Relaxed crystal structures

MgTiTe (I4/mmm), relaxed in r2SCAN+rVV10:
{"group": "I4/mmm", "cell": {"a": 3.631, "c": 20.795}, "sites": [["Mg", "4e", 0, 0, 0.0687], ["Ti", "4e", 0, 0, 0.2137], ["Te", "4e", 0, 0, 0.3495]]}

MgTiTe (P4/nmm), relaxed in r2SCAN+rVV10:
{"group": "P4/nmm", "origin": 2, "cell": {"a": 4.262, "c": 6.958}, "sites": [["Ti", "2a", 0.75, 0.25, 0], ["Te", "2c", 0.25, 0.25, 0.2793], ["Mg", "2c", 0.25, 0.25, 0.6947]]}

MgTiTe (P3m1), relaxed in r2SCAN+rVV10:
{"group": "P3m1", "cell": {"a": 4.614, "c": 35.805}, "sites": [["Ti", "1b", "1/3", "2/3", 0], ["Ti", "1c", "2/3", "1/3", 0.0042], ["Ti", "1a", 0, 0, 0.0368], ["Ti", "1b", "1/3", "2/3", 0.0754], ["Ti", "1c", "2/3", "1/3", 0.0777], ["Ti", "1a", 0, 0, 0.1149], ["Ti", "1b", "1/3", "2/3", 0.1496], ["Ti", "1c", "2/3", "1/3", 0.1525], ["Te", "1a", 0, 0, 0.1927], ["Mg", "1b", "1/3", "2/3", 0.2273], ["Te", "1b", "1/3", "2/3", 0.3042], ["Mg", "1a", 0, 0, 0.3288], ["Te", "1a", 0, 0, 0.4066], ["Mg", "1b", "1/3", "2/3", 0.4317], ["Te", "1b", "1/3", "2/3", 0.5094], ["Mg", "1a", 0, 0, 0.5345], ["Te", "1a", 0, 0, 0.6122], ["Mg", "1b", "1/3", "2/3", 0.6373], ["Te", "1b", "1/3", "2/3", 0.7151], ["Mg", "1a", 0, 0, 0.7401], ["Te", "1a", 0, 0, 0.8179], ["Mg", "1b", "1/3", "2/3", 0.8426], ["Te", "1b", "1/3", "2/3", 0.9203], ["Mg", "1a", 0, 0, 0.9545]]}

MgTiTe (P3m1), relaxed in r2SCAN+rVV10:
{"group": "P3m1", "cell": {"a": 4.603, "c": 37.069}, "sites": [["Ti", "1b", "1/3", "2/3", 0], ["Ti", "1c", "2/3", "1/3", 0], ["Ti", "1a", 0, 0, 0.034], ["Ti", "1b", "1/3", "2/3", 0.0723], ["Ti", "1c", "2/3", "1/3", 0.0723], ["Ti", "1a", 0, 0, 0.1079], ["Ti", "1b", "1/3", "2/3", 0.1449], ["Ti", "1c", "2/3", "1/3", 0.1451], ["Te", "1a", 0, 0, 0.1844], ["Mg", "1a", 0, 0, 0.2603], ["Te", "1b", "1/3", "2/3", 0.2828], ["Mg", "1b", "1/3", "2/3", 0.3586], ["Te", "1a", 0, 0, 0.3821], ["Mg", "1a", 0, 0, 0.4579], ["Te", "1b", "1/3", "2/3", 0.4813], ["Mg", "1b", "1/3", "2/3", 0.5571], ["Te", "1a", 0, 0, 0.5806], ["Mg", "1a", 0, 0, 0.6563], ["Te", "1b", "1/3", "2/3", 0.68], ["Mg", "1b", "1/3", "2/3", 0.7557], ["Te", "1c", "2/3", "1/3", 0.7793], ["Mg", "1c", "2/3", "1/3", 0.855], ["Te", "1a", 0, 0, 0.8783], ["Mg", "1a", 0, 0, 0.954]]}

MgTiTe (P4/nmm), relaxed in r2SCAN+rVV10:
{"group": "P4/nmm", "origin": 2, "cell": {"a": 4.196, "c": 39.004}, "sites": [["Ti", "2a", 0.75, 0.25, 0], ["Ti", "2c", 0.25, 0.25, 0.0511], ["Ti", "2c", 0.25, 0.25, 0.9495], ["Ti", "4f", 0.75, 0.25, 0.1003], ["Te", "2c", 0.25, 0.25, 0.1544], ["Mg", "2c", 0.25, 0.25, 0.2344], ["Te", "2c", 0.25, 0.25, 0.3084], ["Mg", "2c", 0.25, 0.25, 0.3865], ["Te", "2c", 0.25, 0.25, 0.4618], ["Mg", "2c", 0.25, 0.25, 0.5377], ["Te", "2c", 0.25, 0.25, 0.6147], ["Mg", "2c", 0.25, 0.25, 0.689], ["Te", "2c", 0.25, 0.25, 0.769], ["Mg", "2c", 0.25, 0.25, 0.8413]]}

MgTiTe (P3m1), relaxed in r2SCAN+rVV10:
{"group": "P3m1", "cell": {"a": 4.653, "c": 30.623}, "sites": [["Ti", "1a", 0, 0, 0], ["Ti", "1b", "1/3", "2/3", 0.0307], ["Ti", "1c", "2/3", "1/3", 0.062], ["Ti", "1a", 0, 0, 0.0883], ["Ti", "1b", "1/3", "2/3", 0.1176], ["Ti", "1c", "2/3", "1/3", 0.152], ["Ti", "1a", 0, 0, 0.1774], ["Te", "1b", "1/3", "2/3", 0.2101], ["Mg", "1c", "2/3", "1/3", 0.2478], ["Te", "1c", "2/3", "1/3", 0.338], ["Mg", "1b", "1/3", "2/3", 0.3652], ["Te", "1b", "1/3", "2/3", 0.4567], ["Mg", "1c", "2/3", "1/3", 0.4843], ["Te", "1c", "2/3", "1/3", 0.5758], ["Mg", "1b", "1/3", "2/3", 0.6034], ["Te", "1b", "1/3", "2/3", 0.6949], ["Mg", "1c", "2/3", "1/3", 0.7225], ["Te", "1c", "2/3", "1/3", 0.8141], ["Mg", "1b", "1/3", "2/3", 0.8408], ["Te", "1b", "1/3", "2/3", 0.9325], ["Mg", "1c", "2/3", "1/3", 0.9699]]}

MgTiTe (P3m1), relaxed in r2SCAN+rVV10:
{"group": "P3m1", "cell": {"a": 4.585, "c": 120.494}, "sites": [["Ti", "1b", "1/3", "2/3", 0], ["Ti", "1c", "2/3", "1/3", 0], ["Ti", "1a", 0, 0, 0.0105], ["Ti", "1b", "1/3", "2/3", 0.0224], ["Ti", "1c", "2/3", "1/3", 0.0223], ["Ti", "1a", 0, 0, 0.034], ["Ti", "1b", "1/3", "2/3", 0.0455], ["Ti", "1c", "2/3", "1/3", 0.0454], ["Ti", "1a", 0, 0, 0.0571], ["Ti", "1b", "1/3", "2/3", 0.0688], ["Ti", "1c", "2/3", "1/3", 0.0688], ["Ti", "1a", 0, 0, 0.0804], ["Ti", "1b", "1/3", "2/3", 0.092], ["Ti", "1c", "2/3", "1/3", 0.092], ["Ti", "1a", 0, 0, 0.1037], ["Ti", "1b", "1/3", "2/3", 0.1153], ["Ti", "1c", "2/3", "1/3", 0.1153], ["Ti", "1a", 0, 0, 0.127], ["Ti", "1b", "1/3", "2/3", 0.1386], ["Ti", "1c", "2/3", "1/3", 0.1387], ["Ti", "1a", 0, 0, 0.1502], ["Ti", "1b", "1/3", "2/3", 0.1618], ["Ti", "1c", "2/3", "1/3", 0.1619], ["Ti", "1a", 0, 0, 0.1728], ["Ti", "1b", "1/3", "2/3", 0.1842], ["Ti", "1c", "2/3", "1/3", 0.1842], ["Te", "1a", 0, 0, 0.1964], ["Mg", "1a", 0, 0, 0.2196], ["Te", "1b", "1/3", "2/3", 0.2268], ["Mg", "1b", "1/3", "2/3", 0.25], ["Te", "1a", 0, 0, 0.2574], ["Mg", "1a", 0, 0, 0.2806], ["Te", "1b", "1/3", "2/3", 0.288], ["Mg", "1b", "1/3", "2/3", 0.3113], ["Te", "1a", 0, 0, 0.3187], ["Mg", "1a", 0, 0, 0.3419], ["Te", "1b", "1/3", "2/3", 0.3493], ["Mg", "1b", "1/3", "2/3", 0.3726], ["Te", "1a", 0, 0, 0.38], ["Mg", "1a", 0, 0, 0.4032], ["Te", "1b", "1/3", "2/3", 0.4106], ["Mg", "1b", "1/3", "2/3", 0.4338], ["Te", "1a", 0, 0, 0.4413], ["Mg", "1a", 0, 0, 0.4645], ["Te", "1b", "1/3", "2/3", 0.4719], ["Mg", "1b", "1/3", "2/3", 0.4951], ["Te", "1a", 0, 0, 0.5026], ["Mg", "1a", 0, 0, 0.5258], ["Te", "1b", "1/3", "2/3", 0.5332], ["Mg", "1b", "1/3", "2/3", 0.5565], ["Te", "1a", 0, 0, 0.5639], ["Mg", "1a", 0, 0, 0.5871], ["Te", "1b", "1/3", "2/3", 0.5945], ["Mg", "1b", "1/3", "2/3", 0.6178], ["Te", "1a", 0, 0, 0.6252], ["Mg", "1a", 0, 0, 0.6484], ["Te", "1b", "1/3", "2/3", 0.6559], ["Mg", "1b", "1/3", "2/3", 0.6791], ["Te", "1a", 0, 0, 0.6865], ["Mg", "1a", 0, 0, 0.7098], ["Te", "1b", "1/3", "2/3", 0.7172], ["Mg", "1b", "1/3", "2/3", 0.7404], ["Te", "1a", 0, 0, 0.7479], ["Mg", "1a", 0, 0, 0.7711], ["Te", "1b", "1/3", "2/3", 0.7785], ["Mg", "1b", "1/3", "2/3", 0.8018], ["Te", "1a", 0, 0, 0.8092], ["Mg", "1a", 0, 0, 0.8324], ["Te", "1b", "1/3", "2/3", 0.8399], ["Mg", "1b", "1/3", "2/3", 0.8631], ["Te", "1a", 0, 0, 0.8705], ["Mg", "1a", 0, 0, 0.8938], ["Te", "1b", "1/3", "2/3", 0.9013], ["Mg", "1b", "1/3", "2/3", 0.9245], ["Te", "1c", "2/3", "1/3", 0.932], ["Mg", "1c", "2/3", "1/3", 0.9552], ["Te", "1a", 0, 0, 0.9626], ["Mg", "1a", 0, 0, 0.9858]]}

MgTiTe (P3), relaxed in r2SCAN+rVV10:
{"group": "P3", "cell": {"a": 7.807, "c": 33.108}, "sites": [["Ti", "1a", 0, 0, 0], ["Ti", "3d", 0.1395, 0.4377, -0.0173], ["Ti", "3d", 0.8597, 0.56, -0.0196], ["Ti", "1b", "1/3", "2/3", 0.051], ["Ti", "3d", 0.4593, 0.1048, 0.051], ["Ti", "3d", 0.2256, 0.2793, 0.0519], ["Ti", "1a", 0, 0, 0.1049], ["Ti", "3d", 0.1388, 0.4396, 0.1204], ["Ti", "3d", 0.8568, 0.5604, 0.1216], ["Te", "1a", 0, 0, 0.1899], ["Te", "1b", "1/3", "2/3", 0.1938], ["Te", "1c", "2/3", "1/3", 0.1968], ["Mg", "3d", 0.3255, -0.0004, 0.2244], ["Te", "3d", 0.3328, -0.0005, 0.308], ["Mg", "3d", 0.6668, 0.0004, 0.3378], ["Te", "3d", 0.6666, 0.0001, 0.4215], ["Mg", "3d", 0.3333, 0, 0.4512], ["Te", "3d", 0.3334, 0, 0.5349], ["Mg", "3d", 0.6667, 0, 0.5646], ["Te", "3d", 0.667, 0, 0.6483], ["Mg", "3d", 0.3337, 0, 0.678], ["Te", "3d", 0.3351, -0.0003, 0.7617], ["Mg", "3d", 0.6694, 0.0004, 0.7911], ["Te", "3d", 0.675, -0.0011, 0.8751], ["Mg", "1a", 0, 0, 0.9129], ["Mg", "1b", "1/3", "2/3", 0.9032], ["Mg", "1c", "2/3", "1/3", 0.9025]]}
